Crystal record: MgZrBi (P4/nmm)

This crystal was modelled from MgHfBi (P4/nmm; itself a constructed crystal) by replacing Hf by Zr.

Method
r2SCAN: meta-GGA DFT (VASP), gave the structure
HSE06: hybrid DFT (VASP), at the r2SCAN geometry
PBEsol: plane-wave DFT (VASP), relaxed for itself
PET-OMat-S: machine-learned potential, relaxed for itself

Computing times, on virtual CPUs of a shared Intel Xeon server
Method | k-points | One run
r2SCAN (VASP) | 9×9×5 | 2.5 min on 1 CPU
PBEsol (VASP) | 9×9×5 | 64 s on 1 CPU
LAK (VASP) | 9×9×5 | 3.5 min on 1 CPU
HSE06 (VASP) | 8×8×4 | 6 min on 16 CPUs
PET-OMat-S | n/a | under 1 s on 1 CPU
One run is the wall time to compute the 6-atom cell from scratch, at fixed geometry with those k-points, plus any analysis of its bands, orbitals and charges, which differs between methods. HSE06 (VASP) takes its exact exchange from every second k-point along each axis.

HSE06 tends to make a metal's bands too wide and its moments too large, so a GGA is often nearer to measurement. The density of states is a broadened average over interpolated bands, and can be 20% or more from the value at the Fermi level itself.

Structure
Tetragonal, P4/nmm (No. 129, origin choice 1), with a = 4.399 Å, c = 7.556 Å
Mg 2c (1/2, 0, 0.311)
Zr 2a (0, 0, 0)
Bi 2c (0, 1/2, 0.296)

Stability
At 0 K, PBEsol finds no imaginary vibration at the zone centre.

Properties
Formation energy (eV/atom): r2SCAN gives −0.444, PBEsol gives −0.411, PET-OMat-S gives −0.322
Volume per atom (Å³): r2SCAN gives 24.37, PBEsol gives 23.84, PET-OMat-S gives 25.05
Bulk modulus (GPa): r2SCAN gives 67, PBEsol gives 67, PET-OMat-S gives 66
Density of states at E_F (states/eV per atom): r2SCAN gives 0.30, HSE06 gives 0.21, PBEsol gives 0.30
Shear modulus (GPa): r2SCAN gives 38, PBEsol gives 34, PET-OMat-S gives 19
Debye temperature from elasticity (K): r2SCAN gives 258, PBEsol gives 245, PET-OMat-S gives 188
Highest phonon at Γ (cm⁻¹): PBEsol gives 237, PET-OMat-S gives 218

It has no band gap in r2SCAN, and the states at the Fermi level are mainly Zr d. It has none in HSE06 either.